Relaxed structures from a DFT study of W on Hf's site in HfO2 (P21/c)

They can include metastable forms and reference structures, such as a clean host or a free molecule. Learned potentials proposed many of the starting structures, and made any amorphous part.

A periodic cell (Hf47O96W, charge +1, net moment 1 μB), relaxed in HSE06:
144
Lattice="-4.2489 10.3633 -5.2169 4.2489 10.3633 5.2169 11.0918 -5.1816 -5.2374" pbc="T T T"
Hf 7.735 5.373 -8.925
O 6.175 6.505 -7.981
O 6.661 3.847 -7.735
O 6.648 9.028 -7.737
O 8.501 6.079 -7.079
O 8.485 11.232 -7.053
O 8.501 0.864 -7.041
O 3.372 6.054 -7.044
Hf 5.084 4.96 -6.758
Hf 5.083 10.148 -6.753
Hf 7.315 2.366 -6.321
Hf 2.196 7.55 -6.317
Hf 7.309 7.558 -6.324
O 9.019 -1.713 -6.023
O 3.902 3.464 -6.028
O 9.024 3.468 -6.037
O 3.905 8.647 -6.029
O -1.223 8.676 -6.013
O 9.023 8.65 -6.032
O 10.925 -3.886 -5.403
O 5.743 6.438 -5.354
O 10.861 6.434 -5.352
O 10.859 11.62 -5.351
O 10.859 1.228 -5.343
O 5.741 1.254 -5.344
O 0.622 6.445 -5.34
O 0.602 11.628 -5.345
O 5.73 11.62 -5.341
O 6.22 3.921 -5.123
O 1.101 9.113 -5.118
O 6.22 9.105 -5.122
O -2.21 12.098 -4.502
O 8.052 1.713 -4.434
O 2.938 6.893 -4.433
O 8.058 6.886 -4.447
O 2.918 12.088 -4.427
O 8.051 12.069 -4.44
Hf 9.762 -2.369 -4.15
Hf 9.76 13.159 -4.151
Hf 4.654 2.802 -4.149
Hf 9.767 2.803 -4.146
Hf -0.458 7.981 -4.135
Hf 4.653 7.985 -4.148
Hf 9.766 7.988 -4.148
Hf -0.46 13.166 -4.13
Hf 4.645 13.169 -4.14
Hf 6.872 0.216 -3.711
Hf 11.993 0.206 -3.713
Hf 1.77 5.398 -3.702
Hf 6.876 5.392 -3.713
Hf 11.984 5.398 -3.716
Hf 1.759 10.579 -3.7
Hf 6.87 10.575 -3.705
Hf 12.001 10.575 -3.705
Hf 6.872 15.756 -3.709
O 8.586 -0.88 -3.422
O 3.482 4.308 -3.419
O 8.587 4.299 -3.42
O -1.633 9.5 -3.418
O 3.47 9.488 -3.421
O 8.584 9.479 -3.415
O 3.461 14.67 -3.417
O 8.586 14.658 -3.422
O 5.292 1.329 -2.729
O 10.421 1.331 -2.737
O 0.2 6.496 -2.724
O 5.297 6.5 -2.733
O 10.423 6.514 -2.738
O 0.181 11.704 -2.736
O 5.301 11.695 -2.727
O 10.433 11.693 -2.739
O 5.307 16.881 -2.734
O 5.773 -1.33 -2.498
O 5.783 3.842 -2.506
O 10.902 3.848 -2.512
O 0.666 9.023 -2.502
O 5.78 9.02 -2.51
O 10.906 9.029 -2.51
O 0.674 14.21 -2.503
O 5.777 14.21 -2.502
O 0.75 3.796 -2.44
O 2.441 0.934 -1.777
O 7.611 0.873 -1.823
O 2.513 6.068 -1.822
O 7.62 6.062 -1.829
O 12.738 6.059 -1.832
O 2.494 11.232 -1.816
O 7.617 11.24 -1.822
O 2.502 16.428 -1.82
Hf 4.237 -0.223 -1.516
Hf -0.873 4.94 -1.513
Hf 4.209 4.977 -1.55
Hf 9.332 4.966 -1.536
Hf -0.89 10.146 -1.523
Hf 4.212 10.143 -1.537
Hf 9.333 10.146 -1.537
Hf -0.891 15.33 -1.52
Hf 4.215 15.332 -1.531
W 1.343 2.337 -1.077
Hf 6.44 2.373 -1.103
Hf 11.548 2.369 -1.104
Hf 1.324 7.554 -1.085
Hf 6.442 7.554 -1.099
Hf 11.552 7.555 -1.099
Hf 1.331 12.742 -1.084
Hf 6.44 12.737 -1.093
Hf 1.325 17.921 -1.09
O 2.909 3.466 -0.834
O 8.141 3.474 -0.805
O 13.267 3.458 -0.824
O 3.039 8.643 -0.806
O 8.147 8.658 -0.796
O 3.045 13.829 -0.799
O 4.875 6.438 -0.127
O 9.986 6.442 -0.123
O 4.865 11.614 -0.107
O 0.282 3.873 0.097
O 5.279 3.92 0.087
O 10.461 3.921 0.1
O 0.243 9.098 0.115
O 5.352 9.109 0.102
O 10.464 9.102 0.107
O 0.248 14.287 0.118
O 5.349 14.29 0.121
O 0.222 19.484 0.111
O 2.074 6.894 0.798
O 7.178 6.903 0.794
O 12.319 6.877 0.774
O 2.083 12.08 0.802
O 7.183 12.073 0.797
O 2.074 17.265 0.797
Hf 3.786 7.983 1.075
Hf 8.89 7.993 1.08
Hf 3.794 13.166 1.084
Hf 6.001 5.399 1.515
Hf 5.995 10.571 1.495
O 2.611 4.292 1.804
O 2.625 9.502 1.803
O 7.707 9.51 1.83
O 2.654 14.674 1.816
O 4.44 6.518 2.489
O 4.483 11.73 2.544
O 4.924 9.039 2.716
Hf 3.342 10.136 3.685

A periodic cell (Hf47O96W, charge +1, net moment 1 μB), relaxed in HSE06:
144
Lattice="-4.2489 10.3633 -5.2169 4.2489 10.3633 5.2169 11.0918 -5.1816 -5.2374" pbc="T T T"
Hf 7.717 5.421 -8.944
O 6.094 6.565 -8.017
O 6.61 8.995 -7.784
O 6.644 3.866 -7.733
O 8.439 6.051 -7.056
O 8.477 0.861 -7.039
O 3.362 6.054 -7.037
O 8.468 11.223 -7.043
Hf 5.074 4.963 -6.754
Hf 5.098 10.154 -6.734
Hf 7.303 2.381 -6.322
Hf 2.19 7.56 -6.308
Hf 7.299 7.559 -6.324
O 9.054 -1.737 -5.955
O 3.906 3.469 -6.023
O 9.019 3.46 -6.036
O -1.208 8.649 -6.022
O 9.01 8.645 -6.042
O 3.91 8.652 -6.037
O 10.871 1.241 -5.35
O 5.744 6.435 -5.36
O 10.845 6.438 -5.358
O 10.85 11.627 -5.354
O 10.812 -3.874 -5.337
O 5.743 1.248 -5.339
O 0.624 6.441 -5.333
O 0.629 11.623 -5.347
O 5.741 11.616 -5.342
O 6.222 3.916 -5.116
O 1.103 9.107 -5.112
O 6.228 9.111 -5.133
O 8.067 1.686 -4.444
O 2.942 6.898 -4.429
O 8.048 6.896 -4.441
O -2.175 12.074 -4.434
O 2.946 12.067 -4.444
O 8.054 12.082 -4.434
W 9.75 -2.338 -4.163
Hf 9.762 7.983 -4.155
Hf 9.769 13.171 -4.155
Hf 4.648 2.812 -4.14
Hf 9.768 2.804 -4.15
Hf -0.471 7.996 -4.136
Hf 4.653 7.988 -4.146
Hf -0.459 13.17 -4.141
Hf 4.651 13.171 -4.141
Hf 6.855 0.221 -3.724
Hf 11.999 0.226 -3.708
Hf 1.76 5.401 -3.698
Hf 6.878 5.393 -3.709
Hf 11.984 5.395 -3.72
Hf 1.76 10.579 -3.703
Hf 6.881 10.581 -3.702
Hf 11.983 10.578 -3.717
Hf 6.884 15.748 -3.69
O 8.652 -0.937 -3.462
O 3.472 4.308 -3.413
O 8.591 4.297 -3.42
O -1.657 9.498 -3.416
O 3.476 9.485 -3.417
O 8.599 9.492 -3.424
O 3.473 14.663 -3.411
O 8.58 14.657 -3.418
O 5.32 1.328 -2.742
O 10.418 1.323 -2.739
O 0.183 6.514 -2.722
O 5.316 6.515 -2.738
O 10.419 6.515 -2.737
O 0.187 11.696 -2.73
O 5.313 11.705 -2.73
O 10.427 11.702 -2.738
O 5.31 16.882 -2.734
O 5.801 -1.33 -2.51
O 5.786 3.844 -2.506
O 10.902 3.844 -2.512
O 0.669 3.857 -2.475
O 0.66 9.032 -2.5
O 5.792 9.03 -2.513
O 10.912 9.02 -2.503
O 0.67 14.211 -2.502
O 5.796 14.225 -2.506
O 7.635 0.852 -1.853
O 2.508 0.878 -1.817
O 2.507 6.066 -1.817
O 7.632 6.055 -1.823
O 12.731 6.07 -1.827
O 2.509 11.246 -1.825
O 7.623 11.237 -1.818
O 2.506 16.426 -1.82
Hf 4.221 -0.218 -1.529
Hf -0.891 4.989 -1.531
Hf 4.221 4.969 -1.531
Hf 9.341 4.962 -1.538
Hf -0.908 10.15 -1.535
Hf 4.223 10.149 -1.535
Hf 9.334 10.146 -1.54
Hf -0.891 15.327 -1.524
Hf 4.217 15.333 -1.527
Hf 1.331 2.367 -1.09
Hf 6.452 2.369 -1.103
Hf 11.556 2.379 -1.098
Hf 1.333 7.566 -1.089
Hf 6.448 7.556 -1.099
Hf 11.553 7.559 -1.109
Hf 1.327 12.737 -1.092
Hf 6.439 12.739 -1.091
Hf 1.326 17.922 -1.094
O 3.023 3.485 -0.796
O 8.163 3.459 -0.817
O 13.268 3.468 -0.821
O 8.175 8.637 -0.812
O 3.042 8.656 -0.8
O 3.035 13.839 -0.792
O 4.881 6.441 -0.122
O 10.063 6.442 -0.11
O 4.873 11.62 -0.118
O 5.356 3.919 0.1
O 10.467 3.924 0.104
O 0.234 9.105 0.111
O 5.363 9.105 0.101
O 10.491 9.097 0.105
O 0.231 14.291 0.112
O 5.35 14.286 0.114
O 0.234 19.497 0.103
O 0.169 3.884 0.163
O 2.075 6.904 0.801
O 7.201 6.888 0.783
O 12.432 6.896 0.811
O 2.07 12.075 0.792
O 7.188 12.078 0.789
O 2.069 17.257 0.798
Hf 3.794 7.993 1.081
Hf 8.901 7.988 1.08
Hf 3.784 13.167 1.084
Hf 6.01 5.395 1.514
Hf 6.01 10.577 1.513
O 2.604 4.302 1.809
O 2.608 9.493 1.813
O 7.731 9.489 1.8
O 2.592 14.646 1.839
O 4.44 6.514 2.489
O 4.445 11.697 2.497
O 4.921 9.031 2.714
Hf 3.349 10.155 3.69

A periodic cell (Hf47O96W, net moment 2 μB), relaxed in HSE06:
144
Lattice="-4.2489 10.3633 -5.2169 4.2489 10.3633 5.2169 11.0918 -5.1816 -5.2374" pbc="T T T"
W 7.711 5.398 -8.9
O 6.16 6.506 -7.948
O 6.679 3.868 -7.748
O 6.649 9.029 -7.73
O 8.47 6.069 -7.117
O 8.485 0.872 -7.042
O 3.368 6.056 -7.032
O 8.482 11.237 -7.044
Hf 5.086 4.969 -6.758
Hf 5.082 10.152 -6.755
Hf 7.311 2.378 -6.322
Hf 2.188 7.558 -6.308
Hf 7.3 7.565 -6.326
O 9.033 -1.731 -6.037
O 3.908 3.462 -6.03
O 9.018 3.481 -6.039
O -1.195 8.635 -6.032
O 3.907 8.649 -6.028
O 9.023 8.644 -6.041
O 10.851 1.256 -5.352
O 10.847 6.436 -5.361
O 10.854 11.624 -5.351
O 10.866 -3.957 -5.29
O 5.742 1.258 -5.346
O 0.62 6.441 -5.333
O 5.739 6.443 -5.344
O 0.631 11.62 -5.34
O 5.743 11.622 -5.343
O 6.22 3.926 -5.126
O 1.105 9.108 -5.108
O 6.222 9.107 -5.119
O 8.065 6.878 -4.462
O 8.054 1.72 -4.44
O 2.935 6.9 -4.423
O -2.181 12.067 -4.415
O 2.94 12.08 -4.428
O 8.06 12.083 -4.432
Hf 9.769 2.81 -4.15
Hf 9.768 7.986 -4.153
Hf 9.783 13.191 -4.15
Hf 9.772 -2.381 -4.142
Hf 4.651 2.807 -4.145
Hf -0.478 7.996 -4.14
Hf 4.651 7.989 -4.142
Hf -0.48 13.157 -4.133
Hf 4.654 13.173 -4.141
Hf 6.876 0.217 -3.709
Hf 11.987 0.217 -3.715
Hf 1.756 5.398 -3.697
Hf 6.873 5.397 -3.71
Hf 11.992 5.394 -3.711
Hf 1.761 10.583 -3.705
Hf 6.879 10.584 -3.708
Hf 11.986 10.58 -3.712
Hf 6.873 15.762 -3.703
O 8.592 -0.871 -3.426
O 3.475 4.309 -3.416
O 8.588 4.304 -3.421
O -1.692 9.504 -3.434
O 3.471 9.488 -3.415
O 8.589 9.483 -3.425
O 3.473 14.669 -3.414
O 8.584 14.667 -3.415
O 5.309 1.336 -2.734
O 10.421 1.337 -2.738
O 0.192 6.52 -2.725
O 5.308 6.515 -2.733
O 10.427 6.517 -2.741
O 0.194 11.695 -2.728
O 5.307 11.698 -2.73
O 10.424 11.711 -2.737
O 5.306 16.88 -2.73
O 5.788 -1.333 -2.506
O 0.674 3.843 -2.494
O 5.787 3.849 -2.509
O 10.902 3.848 -2.511
O 0.638 9.035 -2.506
O 5.785 9.029 -2.508
O 10.901 9.032 -2.511
O 0.67 14.208 -2.497
O 5.784 14.212 -2.503
O 2.511 0.873 -1.822
O 7.62 0.879 -1.823
O 2.501 6.053 -1.809
O 7.624 6.064 -1.832
O 12.737 6.05 -1.819
O 2.502 11.236 -1.814
O 7.618 11.236 -1.821
O 2.501 16.414 -1.815
Hf 4.222 -0.215 -1.532
Hf -0.889 4.96 -1.523
Hf 4.217 4.963 -1.529
Hf 9.335 4.966 -1.538
Hf 4.22 10.148 -1.531
Hf 9.335 10.148 -1.537
Hf -0.898 10.156 -1.539
Hf -0.892 15.332 -1.525
Hf 4.216 15.331 -1.527
Hf 1.335 2.356 -1.067
Hf 6.439 2.38 -1.095
Hf 11.56 2.376 -1.097
Hf 1.321 7.558 -1.09
Hf 6.441 7.557 -1.096
Hf 11.559 7.555 -1.1
Hf 1.329 12.739 -1.088
Hf 6.441 12.739 -1.093
Hf 1.329 17.925 -1.089
O 3.039 3.456 -0.803
O 8.156 3.471 -0.808
O 13.281 3.465 -0.815
O 3.037 8.648 -0.808
O 8.157 8.648 -0.812
O 3.044 13.826 -0.8
O 4.873 6.438 -0.123
O 9.989 6.438 -0.128
O 4.871 11.62 -0.112
O 0.241 3.92 0.118
O 5.349 3.923 0.105
O 10.47 3.926 0.101
O 0.241 9.108 0.11
O 5.352 9.106 0.104
O 10.47 9.107 0.099
O 0.239 14.288 0.115
O 5.353 14.288 0.11
O 0.269 19.478 0.112
O 2.067 6.903 0.796
O 7.186 6.895 0.788
O 12.296 6.902 0.79
O 2.068 12.082 0.802
O 7.185 12.08 0.79
O 2.072 17.257 0.796
Hf 3.786 7.988 1.079
Hf 8.901 7.987 1.074
Hf 3.789 13.169 1.089
Hf 6.005 5.393 1.516
Hf 6.009 10.578 1.519
O 2.612 4.315 1.805
O 2.614 9.488 1.812
O 7.725 9.49 1.796
O 2.611 14.671 1.808
O 4.44 6.516 2.49
O 4.437 11.695 2.514
O 4.924 9.028 2.714
Hf 3.367 10.145 3.703

A periodic cell (Hf47O96W, charge -2, net moment 2 μB), relaxed in HSE06:
144
Lattice="-4.2489 10.3633 -5.2169 4.2489 10.3633 5.2169 11.0918 -5.1816 -5.2374" pbc="T T T"
Hf 7.739 5.396 -8.931
O 6.172 6.519 -7.974
O 6.666 9.028 -7.754
O 6.642 3.845 -7.726
O 3.382 6.056 -7.08
O 8.481 11.242 -7.064
O 8.492 0.873 -7.043
O 8.467 6.038 -7.037
Hf 5.068 4.945 -6.763
Hf 5.091 10.134 -6.771
Hf 7.315 2.38 -6.32
Hf 2.196 7.559 -6.307
Hf 7.316 7.555 -6.34
O 9.038 -1.721 -6.064
O 3.945 8.608 -6.073
O 9.032 8.642 -6.056
O 3.892 3.457 -6.032
O 9.022 3.468 -6.04
O -1.216 8.668 -6.018
O 10.852 -3.919 -5.362
O 5.75 1.246 -5.357
O 10.867 1.268 -5.368
O 5.771 6.399 -5.373
O 5.738 11.609 -5.364
O 10.855 11.637 -5.365
O 0.608 11.663 -5.367
O 0.62 6.432 -5.343
O 10.804 6.451 -5.316
O 6.235 9.098 -5.151
O 6.216 3.904 -5.116
O 1.109 9.094 -5.125
O 3.001 6.763 -4.518
O 8.056 1.724 -4.434
O 8.034 6.92 -4.428
O -2.19 12.084 -4.421
O 2.949 12.098 -4.423
O 8.048 12.074 -4.449
Hf 9.78 -2.372 -4.168
Hf 4.645 2.791 -4.154
Hf 9.783 2.808 -4.167
Hf 4.709 7.915 -4.169
Hf 4.653 13.196 -4.157
Hf 9.76 13.159 -4.159
Hf -0.433 8.02 -4.142
Hf 9.757 7.995 -4.143
Hf -0.444 13.144 -4.14
Hf 6.878 0.211 -3.714
Hf 12.002 0.226 -3.743
Hf 1.766 5.381 -3.722
Hf 6.887 5.385 -3.704
Hf 11.988 5.412 -3.718
Hf 6.854 10.561 -3.708
Hf 12.011 10.595 -3.719
Hf 6.875 15.769 -3.713
O 8.608 -0.86 -3.453
O 3.364 9.161 -3.494
Hf 1.919 10.576 -3.509
O 3.465 4.258 -3.404
O 8.602 4.315 -3.437
O -1.647 9.488 -3.404
O 8.601 9.51 -3.441
O 3.473 14.676 -3.417
O 8.589 14.667 -3.444
O 10.43 1.335 -2.757
O 5.308 11.738 -2.775
O 5.321 1.327 -2.747
O 0.218 6.52 -2.745
O 5.311 6.483 -2.739
O 10.41 6.527 -2.727
O 0.109 11.725 -2.695
O 10.433 11.701 -2.748
O 5.312 16.886 -2.73
O 5.847 9.022 -2.551
O 5.815 -1.329 -2.512
O 0.676 3.828 -2.515
O 5.794 3.835 -2.509
O 10.898 3.85 -2.519
O 0.66 9.027 -2.483
O 10.906 9.035 -2.515
O 0.67 14.237 -2.509
O 5.788 14.218 -2.511
W 4.062 10.227 -1.87
O 2.512 0.873 -1.823
O 7.626 0.864 -1.824
O 2.519 6.047 -1.843
O 12.707 6.031 -1.803
O 7.62 6.063 -1.831
O 7.628 11.242 -1.845
O 2.507 16.431 -1.82
O 2.321 11.232 -1.576
Hf 4.246 -0.208 -1.509
Hf 4.228 4.949 -1.532
Hf -0.869 4.974 -1.547
Hf 9.326 4.98 -1.543
Hf 9.335 10.149 -1.549
Hf -0.874 10.167 -1.529
Hf -0.897 15.35 -1.547
Hf 4.216 15.321 -1.531
Hf 1.34 2.362 -1.107
Hf 6.434 2.358 -1.089
Hf 11.548 2.373 -1.111
Hf 1.389 7.579 -1.102
Hf 6.408 7.604 -1.094
Hf 11.559 7.563 -1.108
Hf 6.401 12.688 -1.094
Hf 1.256 12.788 -1.055
Hf 1.331 17.932 -1.094
O 3.035 3.469 -0.804
O 8.157 3.47 -0.826
O 13.27 3.452 -0.831
O 8.177 8.644 -0.823
O 3.081 8.662 -0.833
O 3.031 13.824 -0.814
O 4.876 6.419 -0.135
O 10.002 6.436 -0.127
O 4.867 11.583 -0.133
O 0.248 3.935 0.093
O 5.364 3.924 0.103
O 10.473 3.926 0.087
O 0.243 9.121 0.113
O 10.481 9.104 0.093
O 0.212 14.328 0.121
O 5.353 14.274 0.091
O 0.228 19.477 0.126
O 5.509 8.957 0.265
O 2.091 6.906 0.776
O 7.235 6.854 0.77
O 12.307 6.912 0.778
O 7.2 12.041 0.766
O 2.075 17.282 0.795
O 1.993 12.182 0.897
Hf 3.812 8.043 1.04
Hf 8.899 7.991 1.072
Hf 3.787 13.13 1.059
Hf 6.006 5.415 1.499
Hf 6.002 10.543 1.49
O 2.615 4.314 1.79
O 2.612 9.518 1.798
O 7.756 9.489 1.814
O 2.642 14.709 1.781
O 4.45 6.538 2.476
O 4.437 11.686 2.487
O 4.902 9.051 2.758
Hf 3.349 10.151 3.697

A periodic cell (Hf47O96W, charge -3, net moment 1 μB), relaxed in HSE06:
144
Lattice="-4.2489 10.3633 -5.2169 4.2489 10.3633 5.2169 11.0918 -5.1816 -5.2374" pbc="T T T"
W 7.592 5.888 -8.55
O 5.72 6.627 -7.775
O 6.645 3.923 -7.724
O 6.665 9.135 -7.73
O 8.456 0.838 -7.032
O 3.247 5.967 -6.972
O 8.493 11.255 -7.045
Hf 5.082 10.12 -6.767
Hf 5.077 4.964 -6.731
O 8.511 5.92 -6.689
Hf 7.283 7.507 -6.408
Hf 7.304 2.405 -6.344
Hf 2.172 7.541 -6.299
O 9.042 -1.731 -6.056
O 9.088 3.351 -6.086
O -1.191 8.613 -6.055
O 9.042 8.623 -6.064
O 3.897 3.431 -6.008
O 3.888 8.621 -6.031
O 10.842 -3.955 -5.39
O 5.739 1.255 -5.355
O 5.73 11.634 -5.351
O 10.854 1.238 -5.341
O 0.618 6.421 -5.332
O 5.722 6.41 -5.261
O 10.888 6.428 -5.33
O 0.636 11.617 -5.339
O 10.84 11.56 -5.34
O 6.231 3.909 -5.106
O 1.096 9.113 -5.116
O 6.178 9.135 -5.124
O 8.034 1.737 -4.428
O 2.917 6.92 -4.393
O 2.93 12.089 -4.42
O 8.053 12.087 -4.441
O -2.154 12.154 -4.399
O 8.014 6.96 -4.332
Hf 9.768 2.798 -4.156
Hf 4.668 7.981 -4.153
Hf 9.744 7.973 -4.165
Hf 9.794 13.239 -4.164
Hf 9.878 -2.456 -4.136
Hf 4.656 2.799 -4.141
Hf -0.519 8.056 -4.116
Hf -0.464 13.17 -4.134
Hf 4.651 13.166 -4.148
Hf 6.907 0.199 -3.711
Hf 11.98 0.202 -3.712
Hf 1.743 5.405 -3.698
Hf 6.88 5.415 -3.709
Hf 11.992 5.397 -3.709
Hf 1.754 10.57 -3.697
Hf 6.882 10.585 -3.734
Hf 11.976 10.576 -3.717
Hf 6.875 15.766 -3.696
O 8.605 4.323 -3.452
O 8.617 9.531 -3.45
O 8.598 -0.874 -3.43
O 3.483 4.324 -3.431
O 3.492 9.509 -3.435
O -1.56 9.597 -3.433
O 8.544 14.646 -3.391
O 3.476 14.681 -3.438
O 5.308 1.325 -2.734
O 10.415 1.362 -2.741
O 0.18 6.524 -2.718
O 5.299 6.519 -2.7
O 10.421 6.516 -2.734
O 0.211 11.71 -2.707
O 5.309 11.685 -2.745
O 10.427 11.741 -2.742
O 5.27 16.881 -2.746
O 5.785 -1.347 -2.509
O 0.675 3.835 -2.504
O 5.785 3.84 -2.506
O 10.898 3.859 -2.516
O 0.75 9.008 -2.506
O 5.799 9.02 -2.518
O 10.897 9.033 -2.516
O 0.683 14.214 -2.494
O 5.758 14.184 -2.506
O 2.512 0.855 -1.819
O 7.608 0.866 -1.816
O 2.493 6.031 -1.8
O 7.6 6.021 -1.787
O 12.741 6.058 -1.844
O 2.515 11.229 -1.81
O 7.609 11.222 -1.819
O 2.49 16.378 -1.8
Hf 4.22 -0.223 -1.531
Hf -0.896 4.952 -1.52
Hf 4.223 4.959 -1.532
Hf 9.339 4.969 -1.54
Hf -0.891 10.115 -1.545
Hf 4.229 10.142 -1.55
Hf 9.343 10.156 -1.548
Hf -0.899 15.316 -1.518
Hf 4.216 15.331 -1.529
Hf 1.333 2.344 -1.058
Hf 6.438 2.371 -1.1
Hf 11.548 2.376 -1.1
Hf 1.324 7.547 -1.09
Hf 6.439 7.553 -1.098
Hf 11.586 7.551 -1.092
Hf 1.327 12.734 -1.078
Hf 6.443 12.735 -1.096
Hf 1.297 17.938 -1.078
O 3.078 3.432 -0.838
O 8.163 3.447 -0.833
O 13.175 3.533 -0.801
O 3.062 8.628 -0.828
O 8.165 8.638 -0.838
O 3.062 13.807 -0.814
O 4.87 6.435 -0.112
O 9.969 6.444 -0.135
O 4.88 11.612 -0.129
O 0.16 19.328 -0.045
O 0.293 3.933 0.084
O 5.37 3.934 0.101
O 10.444 3.938 0.103
O 0.255 9.092 0.114
O 5.365 9.107 0.078
O 10.468 9.108 0.094
O 0.264 14.264 0.115
O 5.361 14.28 0.111
O 2.07 6.915 0.799
O 7.171 6.92 0.802
O 12.286 6.874 0.768
O 2.098 12.072 0.801
O 7.182 12.08 0.801
O 2.046 17.284 0.819
Hf 3.79 7.984 1.068
Hf 8.908 7.988 1.065
Hf 3.8 13.167 1.087
Hf 6.005 5.399 1.529
Hf 6.009 10.571 1.51
O 2.651 4.364 1.776
O 2.616 9.478 1.797
O 7.74 9.5 1.779
O 2.623 14.682 1.784
O 4.441 6.532 2.498
O 4.457 11.688 2.479
O 4.951 9.03 2.66
Hf 3.385 10.121 3.703
